Relaxed structures from a DFT study of Ge on Mo's site in free-standing monolayer 2H-MoTe2

They can include metastable forms and reference structures, such as a clean host or a free molecule. Learned potentials proposed many of the starting structures, and made any amorphous part.

A slab (GeMo35Te72, charge -2), relaxed in r2SCAN+rVV10:
108
Lattice="21.2375 0 0 -10.6187 18.3922 0 0 0 20" pbc="T T F"
Te 0.087 2.334 7.979
Te 8.642 17.153 7.982
Te 17.696 2.045 8.094
Te -1.777 5.186 8.106
Te 1.813 5.234 8.114
Te 6.996 14.209 8.119
Te 5.24 17.341 8.107
Te 3.552 1.986 8.231
Te 7.076 2.024 8.212
Te 10.611 2.038 8.185
Te 14.147 2.037 8.156
Te 5.308 5.11 8.197
Te 8.847 5.104 8.191
Te 12.388 5.111 8.178
Te 15.929 5.124 8.154
Te -3.543 8.202 8.167
Te -0.002 8.218 8.168
Te 3.545 8.214 8.166
Te 7.079 8.176 8.188
Te 10.623 8.18 8.19
Te 14.16 8.186 8.185
Te 5.28 11.219 8.166
Te 8.848 11.243 8.199
Te -5.302 11.252 8.193
Te -1.776 11.26 8.183
Te 1.754 11.252 8.174
Te 12.405 11.255 8.213
Te -7.069 14.329 8.239
Te -3.551 14.313 8.23
Te -0.018 14.304 8.183
Te 3.504 14.288 8.172
Te 10.675 14.322 8.229
Te -5.321 17.351 8.235
Te -1.775 17.36 8.195
Te 1.746 17.362 8.169
Te -9.063 17.494 8.694
Ge 20.512 0.421 9.706
Mo 15.939 3.062 9.919
Mo -1.784 3.155 9.867
Mo 1.841 3.241 9.92
Mo -3.53 6.151 9.946
Mo 0.005 6.16 9.935
Mo 8.739 15.179 9.923
Mo 5.29 15.313 9.938
Mo 3.529 18.375 9.948
Mo 6.994 18.361 9.869
Mo 5.311 3.07 9.991
Mo 8.856 3.063 9.986
Mo 12.393 3.061 9.964
Mo 7.081 6.137 9.979
Mo 10.623 6.13 9.977
Mo 14.166 6.13 9.963
Mo 3.538 6.202 9.969
Mo -5.3 9.2 9.978
Mo -1.774 9.214 9.968
Mo 1.774 9.219 9.969
Mo 5.298 9.205 9.977
Mo 8.847 9.191 9.98
Mo 12.394 9.193 9.986
Mo -3.53 12.25 9.998
Mo 3.525 12.248 9.97
Mo 7.018 12.23 9.971
Mo -7.037 12.256 10.007
Mo -0.003 12.266 9.981
Mo 10.617 12.261 9.993
Mo -1.753 15.325 9.999
Mo 1.752 15.324 9.97
Mo -3.515 18.361 10.007
Mo 0.004 18.386 9.98
Mo -8.787 15.237 10.103
Mo -5.3 15.325 10.052
Mo -6.966 18.379 10.102
Te 0.102 2.106 11.627
Te 8.847 17.255 11.629
Te 14.188 2.038 11.732
Te 17.744 2.02 11.669
Te -1.757 5.102 11.727
Te 15.95 5.09 11.732
Te -0.004 8.184 11.747
Te 3.532 14.306 11.748
Te 5.323 17.366 11.732
Te 7.08 2.043 11.779
Te 10.633 2.043 11.768
Te 3.518 2.089 11.776
Te 5.301 5.129 11.763
Te 8.851 5.111 11.771
Te 12.401 5.103 11.759
Te 1.776 5.192 11.766
Te -3.531 8.167 11.761
Te 3.536 8.206 11.779
Te 7.075 8.178 11.77
Te 10.62 8.173 11.772
Te 14.168 8.165 11.766
Te -5.29 11.221 11.796
Te -1.76 11.234 11.782
Te 1.763 11.245 11.773
Te 5.282 11.23 11.782
Te 8.829 11.238 11.764
Te 12.392 11.24 11.779
Te -3.51 14.289 11.802
Te 0.011 14.301 11.784
Te 7.013 14.261 11.768
Te 10.57 14.3 11.783
Te -1.743 17.366 11.795
Te 1.782 17.369 11.763
Te -7.029 14.26 11.874
Te -5.242 17.351 11.877
Te -8.66 17.263 12.021

A slab (GeMo35Te72, charge -2), relaxed in r2SCAN+rVV10:
108
Lattice="21.2375 0 0 -10.6187 18.3922 0 0 0 20" pbc="T T F"
Te 3.535 2.042 8.22
Te 7.081 2.033 8.218
Te 10.618 2.04 8.208
Te 14.156 2.032 8.218
Te 17.703 2.04 8.222
Te 5.301 5.117 8.218
Te 8.846 5.108 8.208
Te 12.39 5.108 8.208
Te 15.936 5.117 8.218
Te -1.785 5.186 8.169
Te 1.785 5.185 8.169
Te -3.54 8.201 8.194
Te 0 8.193 8.221
Te 3.539 8.201 8.195
Te 7.076 8.176 8.208
Te 10.618 8.177 8.209
Te 14.161 8.176 8.207
Te -5.287 11.227 8.194
Te -1.762 11.245 8.198
Te 1.761 11.245 8.198
Te 5.286 11.227 8.195
Te 8.837 11.244 8.219
Te 12.399 11.243 8.218
Te -7.021 14.254 8.169
Te -3.524 14.296 8.22
Te 0 14.295 8.198
Te 3.523 14.296 8.221
Te 7.02 14.253 8.17
Te 10.618 14.31 8.222
Te -5.237 17.346 8.169
Te 5.235 17.345 8.169
Te -1.748 17.357 8.194
Te 1.747 17.357 8.194
Te -0.001 2.183 8.273
Te -8.727 17.299 8.269
Te 8.725 17.299 8.269
Ge 0.002 0 10.003
Mo 5.307 3.064 9.999
Mo 8.854 3.064 9.999
Mo 12.382 3.063 9.999
Mo 15.929 3.064 10
Mo -1.84 3.224 10.001
Mo 1.841 3.221 10
Mo -0.001 6.14 10
Mo 7.08 6.137 10
Mo 10.618 6.131 9.999
Mo 14.157 6.137 9.999
Mo -3.525 6.19 10
Mo 3.525 6.189 10
Mo -5.301 9.202 9.999
Mo -1.781 9.22 10
Mo 1.78 9.219 10
Mo 5.299 9.202 10
Mo 8.844 9.192 10
Mo 12.393 9.192 10
Mo -7.022 12.245 10
Mo -3.525 12.241 10
Mo 3.524 12.241 10
Mo 7.02 12.244 10.001
Mo -0.001 12.261 10
Mo 10.618 12.263 10
Mo -8.748 15.186 10
Mo 8.748 15.187 10
Mo -5.302 15.322 10
Mo -1.745 15.324 10
Mo 1.744 15.324 10
Mo 5.301 15.322 10
Mo -6.909 18.376 9.999
Mo -3.496 18.351 9.999
Mo -0.001 18.381 10
Mo 3.495 18.35 10
Mo 6.906 18.373 10
Te -0.001 2.187 11.733
Te -8.726 17.299 11.73
Te 8.726 17.3 11.729
Te 3.535 2.041 11.778
Te 7.081 2.033 11.781
Te 10.618 2.041 11.791
Te 14.155 2.033 11.781
Te 17.702 2.041 11.778
Te 5.301 5.116 11.781
Te 8.847 5.108 11.791
Te 12.39 5.108 11.79
Te 15.936 5.117 11.781
Te -1.786 5.187 11.831
Te 1.785 5.184 11.83
Te -3.54 8.201 11.805
Te -0.001 8.193 11.779
Te 3.539 8.2 11.805
Te 7.076 8.176 11.792
Te 10.619 8.177 11.791
Te 14.161 8.176 11.792
Te -5.287 11.227 11.805
Te -1.762 11.244 11.802
Te 1.761 11.244 11.802
Te 5.286 11.226 11.806
Te 8.838 11.243 11.782
Te 12.4 11.243 11.781
Te -7.021 14.253 11.831
Te -3.524 14.296 11.779
Te -0.001 14.295 11.802
Te 3.523 14.296 11.779
Te 7.02 14.253 11.831
Te 10.619 14.31 11.779
Te -5.237 17.346 11.83
Te 5.234 17.346 11.831
Te -1.748 17.358 11.805
Te 1.746 17.357 11.805

A slab (GeMo35Te72, charge -2, net moment 2 μB), relaxed in r2SCAN+rVV10:
108
Lattice="21.2375 0 0 -10.6187 18.3922 0 0 0 20" pbc="T T F"
Te -0.058 2.33 8.031
Te -8.629 17.177 8.032
Te 3.535 2.041 8.175
Te 7.091 2.03 8.239
Te 5.303 5.125 8.239
Te -1.8 5.222 8.185
Te 1.776 5.192 8.192
Te 0.004 8.222 8.25
Te 3.544 8.212 8.237
Te -6.996 14.222 8.185
Te -5.234 17.334 8.193
Te -1.735 17.355 8.238
Te 10.628 2.039 8.266
Te 14.165 2.022 8.293
Te 17.695 1.991 8.324
Te 8.852 5.111 8.254
Te 12.393 5.103 8.277
Te 15.931 5.104 8.28
Te -3.544 8.202 8.256
Te 7.079 8.184 8.266
Te 10.616 8.181 8.277
Te 14.158 8.174 8.27
Te -5.287 11.222 8.257
Te -1.754 11.249 8.254
Te 12.385 11.246 8.28
Te 1.776 11.259 8.264
Te 5.305 11.25 8.28
Te 8.834 11.256 8.293
Te -3.497 14.285 8.25
Te 0.02 14.301 8.264
Te 3.547 14.309 8.308
Te 7.055 14.318 8.299
Te 10.572 14.33 8.326
Te 5.309 17.343 8.299
Te 1.777 17.361 8.279
Te 8.974 17.443 8.611
Ge 0.677 0.389 9.782
Mo 5.297 3.058 9.999
Mo 8.846 3.065 10.042
Mo 1.784 3.155 9.95
Mo -1.814 3.251 10.004
Mo 7.077 6.128 10.042
Mo -0.009 6.161 10.018
Mo 3.526 6.178 10.022
Mo 1.783 9.217 10.049
Mo -8.709 15.196 10.004
Mo -5.288 15.304 10.019
Mo -1.745 15.328 10.049
Mo -6.994 18.36 9.951
Mo -3.505 18.357 10.023
Mo 12.385 3.057 10.068
Mo 15.92 3.07 10.079
Mo 10.613 6.127 10.059
Mo 14.16 6.138 10.064
Mo -3.529 6.177 10.053
Mo -5.304 9.199 10.061
Mo -1.771 9.22 10.051
Mo 5.299 9.196 10.059
Mo 8.84 9.198 10.069
Mo 12.396 9.195 10.065
Mo -7.034 12.247 10.054
Mo -3.52 12.248 10.052
Mo 0.003 12.263 10.062
Mo 3.529 12.251 10.079
Mo 7.044 12.259 10.093
Mo 10.618 12.252 10.079
Mo 1.755 15.323 10.079
Mo 5.297 15.319 10.123
Mo -0.005 18.383 10.059
Mo 3.52 18.362 10.093
Mo 8.745 15.251 10.171
Mo 6.962 18.343 10.171
Te 3.492 2.016 11.75
Te 7.051 2.029 11.802
Te 10.602 2.042 11.847
Te -0.049 2.143 11.776
Te 17.734 2.08 11.845
Te 1.763 5.112 11.803
Te 5.282 5.092 11.802
Te 8.834 5.101 11.841
Te 0.008 8.188 11.83
Te 3.531 8.174 11.849
Te 7.069 8.16 11.847
Te -3.524 14.305 11.83
Te 10.667 14.319 11.844
Te -8.788 17.279 11.775
Te -5.309 17.363 11.803
Te -1.774 17.364 11.849
Te 14.156 2.042 11.866
Te 12.387 5.109 11.852
Te 15.941 5.125 11.851
Te -1.761 5.182 11.866
Te -3.533 8.196 11.856
Te 10.617 8.173 11.852
Te 14.163 8.177 11.858
Te -5.287 11.234 11.856
Te -1.763 11.243 11.856
Te 1.759 11.234 11.863
Te 5.289 11.216 11.874
Te 8.846 11.239 11.867
Te 12.409 11.243 11.852
Te -7.011 14.276 11.867
Te -0.01 14.299 11.863
Te 3.508 14.287 11.882
Te 1.739 17.365 11.875
Te 7.011 14.245 11.959
Te 5.224 17.341 11.959
Te 8.728 17.301 11.969

A slab (GeMo35Te72, charge -2), relaxed in HSE06:
108
Lattice="21.0747 0 0 -10.5374 18.2512 0 0 0 20" pbc="T T F"
Te 0.087 2.319 7.995
Te 8.572 17.017 7.995
Te 17.558 2.03 8.101
Te -1.767 5.147 8.112
Te 1.8 5.193 8.128
Te 6.941 14.096 8.129
Te 5.196 17.207 8.112
Te 3.533 1.975 8.236
Te 7.023 2.007 8.228
Te 10.527 2.022 8.196
Te 14.035 2.02 8.164
Te 5.268 5.073 8.21
Te 8.779 5.065 8.202
Te 12.291 5.071 8.189
Te 15.805 5.087 8.163
Te -3.518 8.141 8.18
Te 7.023 8.112 8.202
Te 10.54 8.115 8.201
Te 14.049 8.123 8.196
Te -0.004 8.153 8.181
Te 3.516 8.152 8.176
Te 5.236 11.13 8.176
Te -5.262 11.165 8.205
Te -1.766 11.173 8.195
Te 1.737 11.165 8.187
Te 8.778 11.152 8.21
Te 12.311 11.165 8.227
Te -7.016 14.215 8.247
Te -3.528 14.204 8.246
Te -0.022 14.193 8.195
Te 3.475 14.178 8.182
Te 10.593 14.203 8.235
Te -5.281 17.219 8.246
Te -1.763 17.225 8.206
Te 1.728 17.227 8.18
Te -8.996 17.361 8.702
Ge 20.366 0.409 9.714
Mo 15.814 3.038 9.919
Mo -1.781 3.136 9.869
Mo 1.838 3.213 9.923
Mo -3.504 6.103 9.948
Mo 0 6.108 9.939
Mo 8.675 15.053 9.923
Mo 5.248 15.197 9.939
Mo 3.5 18.233 9.948
Mo 6.931 18.224 9.869
Mo 5.269 3.048 9.996
Mo 8.79 3.041 9.991
Mo 12.297 3.036 9.966
Mo 7.029 6.089 9.985
Mo 10.54 6.082 9.982
Mo 14.057 6.083 9.966
Mo 3.511 6.158 9.974
Mo -5.263 9.128 9.983
Mo -1.762 9.145 9.973
Mo 1.759 9.146 9.974
Mo 5.254 9.134 9.982
Mo 8.778 9.119 9.985
Mo 12.298 9.117 9.991
Mo 6.959 12.131 9.974
Mo -6.982 12.162 10.013
Mo -3.504 12.153 10.004
Mo -0.007 12.171 9.986
Mo 3.496 12.154 9.974
Mo 10.532 12.163 9.996
Mo -1.74 15.209 10.005
Mo 1.736 15.205 9.973
Mo -3.487 18.216 10.013
Mo 0 18.245 9.983
Mo 3.627 0.001 10.102
Mo 12.348 15.11 10.102
Mo -5.267 15.209 10.055
Te 0.095 2.096 11.621
Te 8.77 17.122 11.621
Te 14.078 2.021 11.725
Te 17.604 2.004 11.662
Te 15.826 5.049 11.726
Te -1.747 5.062 11.725
Te -0.006 8.117 11.742
Te 3.505 14.197 11.742
Te 5.28 17.233 11.726
Te 7.027 2.026 11.775
Te 10.552 2.027 11.765
Te 3.495 2.077 11.778
Te 5.26 5.092 11.761
Te 8.784 5.071 11.771
Te 12.306 5.062 11.754
Te 1.762 5.15 11.761
Te -3.505 8.103 11.756
Te 3.506 8.144 11.779
Te 7.019 8.115 11.767
Te 10.537 8.108 11.771
Te 14.058 8.1 11.765
Te -5.251 11.133 11.795
Te -1.748 11.147 11.781
Te 5.238 11.143 11.779
Te 8.757 11.149 11.761
Te 1.748 11.158 11.769
Te 12.296 11.152 11.775
Te -3.488 14.181 11.797
Te 0.01 14.191 11.781
Te 6.959 14.15 11.761
Te 10.486 14.185 11.779
Te -1.73 17.231 11.795
Te 1.767 17.235 11.756
Te -6.981 14.151 11.87
Te -5.208 17.22 11.871
Te -8.602 17.134 12.005

A slab (GeMo35Te72, charge -2), relaxed in HSE06:
108
Lattice="21.0747 0 0 -10.5374 18.2512 0 0 0 20" pbc="T T F"
Te 3.514 2.03 8.226
Te 7.029 2.014 8.23
Te 10.538 2.024 8.216
Te 14.046 2.013 8.229
Te 17.563 2.029 8.227
Te -1.773 5.148 8.175
Te 1.774 5.147 8.176
Te 5.259 5.081 8.23
Te 8.78 5.068 8.218
Te 12.296 5.068 8.218
Te 15.817 5.08 8.23
Te -3.512 8.143 8.201
Te 0 8.129 8.233
Te 3.512 8.142 8.201
Te 7.022 8.112 8.216
Te 10.538 8.112 8.218
Te 14.053 8.112 8.216
Te -5.244 11.141 8.201
Te 5.243 11.14 8.201
Te -1.748 11.161 8.205
Te 1.746 11.16 8.205
Te 8.767 11.154 8.229
Te 12.308 11.154 8.229
Te -6.971 14.143 8.177
Te 6.969 14.142 8.175
Te -3.501 14.189 8.233
Te -0.001 14.186 8.205
Te 3.499 14.188 8.232
Te 10.537 14.187 8.222
Te -5.198 17.215 8.176
Te -1.733 17.222 8.202
Te 1.731 17.222 8.201
Te 5.195 17.213 8.174
Te 0 2.177 8.287
Te -8.66 17.165 8.286
Te 8.656 17.163 8.283
Ge -0.002 0.008 9.996
Mo 5.267 3.041 10.001
Mo 8.789 3.039 10.001
Mo 12.287 3.039 10.001
Mo 15.809 3.04 10.001
Mo -1.839 3.204 10.001
Mo 1.842 3.202 10.001
Mo -3.494 6.15 10.001
Mo 0 6.087 10.001
Mo 3.495 6.149 10.001
Mo 7.028 6.091 10.001
Mo 10.538 6.082 10.001
Mo 14.048 6.09 10.001
Mo -5.259 9.132 10.001
Mo 5.259 9.132 10.001
Mo 8.776 9.118 10.001
Mo 12.299 9.118 10.001
Mo -1.768 9.152 10.001
Mo 1.768 9.152 10.001
Mo -3.498 12.147 10.001
Mo 3.497 12.146 10
Mo 6.961 12.15 10
Mo -6.962 12.151 10.001
Mo -0.001 12.169 10.001
Mo 10.537 12.166 10
Mo -8.692 15.056 10
Mo 8.691 15.055 9.999
Mo -5.27 15.21 10.001
Mo -1.73 15.207 10.001
Mo 1.729 15.207 10
Mo 5.268 15.209 9.999
Mo -6.848 18.245 10
Mo -3.468 18.203 10.001
Mo 0 18.239 10.001
Mo 3.467 18.202 10
Mo 6.846 18.242 9.999
Te 0 2.179 11.718
Te -8.661 17.166 11.713
Te 8.659 17.165 11.71
Te 3.513 2.029 11.776
Te 7.029 2.013 11.772
Te 10.538 2.023 11.786
Te 14.047 2.013 11.771
Te 17.563 2.027 11.773
Te -1.773 5.148 11.826
Te 1.774 5.147 11.825
Te 5.259 5.08 11.772
Te 8.78 5.068 11.785
Te 12.296 5.067 11.785
Te 15.817 5.08 11.772
Te -3.512 8.142 11.8
Te 0 8.129 11.768
Te 3.512 8.142 11.8
Te 7.021 8.113 11.786
Te 10.538 8.112 11.785
Te 14.054 8.113 11.786
Te -5.244 11.141 11.8
Te 5.243 11.141 11.8
Te -1.748 11.161 11.796
Te 1.747 11.16 11.796
Te 8.766 11.154 11.772
Te 12.308 11.155 11.772
Te -6.971 14.144 11.824
Te 6.97 14.144 11.823
Te -3.502 14.19 11.768
Te -0.001 14.186 11.796
Te 3.5 14.189 11.768
Te 10.537 14.188 11.777
Te -5.198 17.215 11.825
Te -1.733 17.222 11.8
Te 1.732 17.222 11.799
Te 5.196 17.213 11.824

A slab (GeMo35Te72, charge +1, net moment 3 μB), relaxed in HSE06:
108
Lattice="21.0747 0 0 -10.5374 18.2512 0 0 0 20" pbc="T T F"
Te 17.518 2.053 8.125
Te 0.071 2.287 8.084
Te 1.788 5.17 8.135
Te 6.954 14.118 8.135
Te 8.592 17.046 8.083
Te 7.033 2.008 8.237
Te 10.53 2.03 8.206
Te 14.023 2.031 8.192
Te -1.781 5.13 8.153
Te 5.277 5.072 8.219
Te 8.78 5.066 8.219
Te 12.285 5.075 8.202
Te 15.79 5.092 8.192
Te -3.524 8.133 8.197
Te -0.007 8.132 8.212
Te 3.521 8.132 8.204
Te 7.029 8.109 8.202
Te 10.54 8.114 8.219
Te 14.044 8.117 8.206
Te 5.255 11.135 8.204
Te 8.783 11.145 8.219
Te -5.264 11.151 8.226
Te -1.759 11.163 8.211
Te 1.747 11.159 8.201
Te 12.315 11.156 8.237
Te -6.982 14.188 8.212
Te -0.01 14.193 8.211
Te 3.491 14.192 8.212
Te -5.241 17.204 8.212
Te -1.752 17.235 8.226
Te 1.732 17.237 8.197
Te 5.204 17.229 8.153
Te 3.538 1.996 8.257
Te -3.518 14.199 8.264
Te 10.578 14.189 8.257
Te -8.886 17.298 8.684
Ge 20.213 0.497 9.82
Mo 17.454 0.029 9.928
Mo 19.24 3.121 9.928
Mo 10.544 0.009 10.004
Mo 8.79 3.035 10.009
Mo 12.284 3.047 9.991
Mo 15.797 3.047 9.961
Mo 5.291 3.055 10.017
Mo 1.834 3.223 9.97
Mo -3.515 6.104 9.979
Mo 0.007 6.072 9.974
Mo 3.503 6.109 9.995
Mo 7.025 6.097 10.002
Mo 10.54 6.082 10.001
Mo 14.041 6.089 9.991
Mo -1.771 9.135 9.995
Mo 1.76 9.138 9.994
Mo 5.278 9.12 9.998
Mo 8.769 9.119 10.002
Mo 12.304 9.122 10.009
Mo 15.801 9.115 10.004
Mo -3.506 12.146 10.019
Mo 10.537 12.142 10.017
Mo -6.992 12.176 10.032
Mo 0.001 12.167 10.003
Mo 3.503 12.158 9.994
Mo 6.998 12.163 9.995
Mo 8.663 15.051 9.97
Mo -1.734 15.215 10.019
Mo 1.741 15.218 9.995
Mo 5.283 15.209 9.974
Mo -3.503 18.218 10.032
Mo 3.493 18.243 9.979
Mo -8.659 15.04 10.097
Mo -5.289 15.221 10.058
Mo -6.816 18.23 10.097
Te 17.551 2.035 11.747
Te 0.068 2.146 11.704
Te 8.713 17.118 11.705
Te 7.042 2.026 11.802
Te 10.549 2.035 11.797
Te 14.051 2.031 11.762
Te 3.518 2.071 11.798
Te -1.77 5.075 11.768
Te 1.764 5.149 11.822
Te 5.272 5.093 11.79
Te 8.783 5.073 11.789
Te 12.295 5.069 11.786
Te 15.804 5.067 11.762
Te -3.514 8.107 11.788
Te -0.007 8.11 11.762
Te 3.515 8.129 11.787
Te 7.025 8.112 11.8
Te 10.535 8.108 11.789
Te 14.05 8.099 11.797
Te -5.25 11.123 11.81
Te -1.744 11.145 11.801
Te 5.255 11.142 11.788
Te 8.763 11.139 11.79
Te 12.303 11.14 11.802
Te 1.755 11.154 11.793
Te 6.96 14.149 11.822
Te -3.486 14.18 11.801
Te 0.014 14.189 11.801
Te 3.51 14.202 11.762
Te 10.503 14.169 11.798
Te -8.618 17.143 11.806
Te -1.72 17.237 11.81
Te 1.76 17.241 11.788
Te 5.257 17.247 11.768
Te -6.944 14.126 11.917
Te -5.168 17.203 11.917

A slab (GeMo35Te72, net moment 2 μB), relaxed in HSE06:
108
Lattice="21.0747 0 0 -10.5374 18.2512 0 0 0 20" pbc="T T F"
Te 0.072 2.327 8.005
Te 8.557 17.026 8.005
Te 17.523 2.051 8.103
Te 10.521 2.028 8.242
Te 14.017 2.029 8.203
Te -1.776 5.144 8.164
Te 12.28 5.078 8.23
Te 15.789 5.098 8.203
Te 1.799 5.19 8.16
Te -3.526 8.143 8.22
Te -0.007 8.15 8.229
Te 3.521 8.14 8.238
Te 7.028 8.11 8.25
Te 14.041 8.126 8.242
Te 5.249 11.132 8.238
Te -1.769 11.173 8.244
Te 1.741 11.163 8.233
Te 6.943 14.098 8.16
Te -0.023 14.197 8.244
Te 3.476 14.182 8.229
Te 1.722 17.234 8.219
Te 5.194 17.217 8.163
Te 3.533 1.976 8.322
Te 7.021 2.01 8.279
Te 5.276 5.068 8.261
Te 8.776 5.066 8.259
Te 10.539 8.118 8.259
Te 8.787 11.148 8.261
Te -5.275 11.168 8.266
Te 12.307 11.166 8.279
Te -7.01 14.225 8.289
Te -3.532 14.207 8.3
Te 10.593 14.204 8.322
Te -5.287 17.21 8.289
Te -1.772 17.235 8.266
Te -8.96 17.34 8.707
Ge 20.37 0.408 9.69
Mo 17.487 0.027 9.893
Mo 19.258 3.093 9.893
Mo 10.54 0.004 10.033
Mo 8.785 3.036 10.048
Mo 12.288 3.047 10.013
Mo 15.807 3.041 9.956
Mo 1.805 3.226 9.975
Mo -3.517 6.106 9.99
Mo 0.012 6.094 9.984
Mo 3.508 6.123 10.028
Mo 7.024 6.094 10.043
Mo 10.539 6.083 10.036
Mo 14.043 6.086 10.013
Mo -1.771 9.137 10.02
Mo 1.755 9.143 10.023
Mo 5.269 9.126 10.037
Mo 8.772 9.122 10.043
Mo 12.301 9.126 10.048
Mo 15.804 9.121 10.033
Mo -0.004 12.17 10.034
Mo 3.497 12.16 10.023
Mo 6.989 12.152 10.028
Mo 8.647 15.076 9.975
Mo 1.739 15.216 10.019
Mo 5.266 15.194 9.984
Mo 3.491 18.244 9.99
Mo 5.285 3.056 10.065
Mo 10.534 12.147 10.065
Mo -7.003 12.176 10.075
Mo -3.51 12.156 10.057
Mo -5.275 15.213 10.115
Mo -1.745 15.212 10.057
Mo -3.509 18.228 10.075
Mo -8.676 15.114 10.184
Mo -6.889 18.207 10.184
Te 17.58 2.017 11.718
Te 0.069 2.079 11.663
Te -1.758 5.042 11.748
Te 8.771 17.153 11.663
Te 5.291 17.253 11.749
Te 7.036 2.03 11.845
Te 10.555 2.032 11.821
Te 14.07 2.03 11.769
Te 3.489 2.082 11.833
Te 1.751 5.148 11.832
Te 5.263 5.098 11.83
Te 8.784 5.072 11.826
Te 12.302 5.065 11.811
Te 15.815 5.051 11.77
Te -3.51 8.097 11.809
Te -0.012 8.111 11.789
Te 3.506 8.135 11.823
Te 7.021 8.114 11.834
Te 10.537 8.108 11.827
Te 14.055 8.095 11.821
Te -5.253 11.125 11.844
Te -1.747 11.143 11.829
Te 5.246 11.148 11.824
Te 8.754 11.145 11.83
Te 12.297 11.143 11.845
Te 1.75 11.157 11.821
Te 0.014 14.193 11.829
Te 3.507 14.207 11.789
Te 6.955 14.162 11.831
Te 10.478 14.189 11.833
Te -1.724 17.238 11.844
Te 1.77 17.242 11.808
Te -3.48 14.177 11.854
Te -6.95 14.129 11.959
Te -8.626 17.148 11.995
Te -5.174 17.206 11.959

A slab (GeMo35Te72, charge +1, net moment 3 μB), relaxed in rev-vdW-DF2:
108
Lattice="21.2289 0 0 -10.6145 18.3848 0 0 0 20" pbc="T T F"
Te 0.082 2.327 8.047
Te 8.641 17.151 8.047
Te 17.66 2.061 8.106
Te -1.792 5.176 8.129
Te 1.804 5.213 8.122
Te 7.002 14.216 8.123
Te 5.236 17.349 8.129
Te 3.561 2.009 8.234
Te 7.08 2.025 8.225
Te 10.606 2.044 8.192
Te 14.129 2.045 8.174
Te 5.316 5.106 8.206
Te 8.846 5.102 8.205
Te 12.377 5.111 8.187
Te 15.908 5.127 8.173
Te -3.552 8.196 8.183
Te -0.008 8.2 8.195
Te 3.547 8.194 8.19
Te 7.081 8.168 8.188
Te 10.618 8.173 8.204
Te 14.147 8.178 8.192
Te -5.311 11.241 8.216
Te 1.755 11.243 8.186
Te 5.292 11.216 8.189
Te 8.85 11.228 8.207
Te 12.401 11.241 8.224
Te -1.778 11.25 8.198
Te -7.046 14.305 8.206
Te -0.018 14.3 8.198
Te 3.509 14.292 8.196
Te 10.655 14.296 8.234
Te -5.296 17.334 8.206
Te -1.776 17.364 8.216
Te 1.741 17.363 8.183
Te -3.553 14.308 8.255
Te -8.981 17.442 8.685
Ge 20.387 0.486 9.798
Mo 17.587 0.01 9.924
Mo 19.399 3.148 9.924
Mo 10.616 0.01 10.013
Mo 5.318 3.071 10.027
Mo 8.853 3.057 10.018
Mo 12.376 3.067 9.998
Mo 15.918 3.067 9.963
Mo 1.858 3.239 9.975
Mo -3.54 6.147 9.984
Mo 0.006 6.123 9.977
Mo 7.077 6.141 10.01
Mo 10.619 6.126 10.009
Mo 14.146 6.132 9.998
Mo 3.531 6.156 10.003
Mo -1.785 9.205 10.003
Mo 1.772 9.208 10.001
Mo 5.317 9.187 10.006
Mo 8.835 9.185 10.01
Mo 12.393 9.19 10.018
Mo 15.914 9.186 10.013
Mo -3.537 12.24 10.031
Mo 3.527 12.245 10.001
Mo 7.048 12.249 10.003
Mo 10.615 12.244 10.027
Mo -7.055 12.275 10.043
Mo -0.003 12.259 10.013
Mo 8.74 15.156 9.975
Mo -1.754 15.328 10.031
Mo 1.75 15.328 10.003
Mo 5.315 15.319 9.977
Mo -3.543 18.357 10.043
Mo 3.522 18.377 9.984
Mo -8.745 15.16 10.111
Mo -5.337 15.338 10.075
Mo -6.887 18.378 10.111
Te 0.08 2.16 11.726
Te 8.783 17.236 11.726
Te 7.089 2.045 11.834
Te 10.627 2.05 11.828
Te 14.161 2.045 11.789
Te 17.697 2.039 11.76
Te 3.539 2.089 11.84
Te -1.779 5.111 11.795
Te 5.31 5.128 11.82
Te 8.849 5.111 11.82
Te 12.388 5.104 11.816
Te 15.924 5.098 11.79
Te 1.778 5.19 11.845
Te -3.541 8.165 11.817
Te -0.008 8.174 11.792
Te 3.541 8.19 11.818
Te 7.077 8.171 11.831
Te 10.613 8.166 11.821
Te 14.153 8.157 11.827
Te -5.297 11.21 11.842
Te -1.761 11.229 11.834
Te 1.765 11.237 11.824
Te 5.292 11.223 11.819
Te 8.828 11.222 11.819
Te 12.387 11.223 11.834
Te -3.517 14.287 11.837
Te 0.01 14.295 11.834
Te 3.532 14.305 11.792
Te 7.009 14.251 11.844
Te 10.575 14.275 11.84
Te -1.742 17.367 11.842
Te 1.773 17.369 11.817
Te 5.299 17.37 11.795
Te -8.685 17.271 11.857
Te -7.009 14.239 11.953
Te -5.221 17.335 11.953
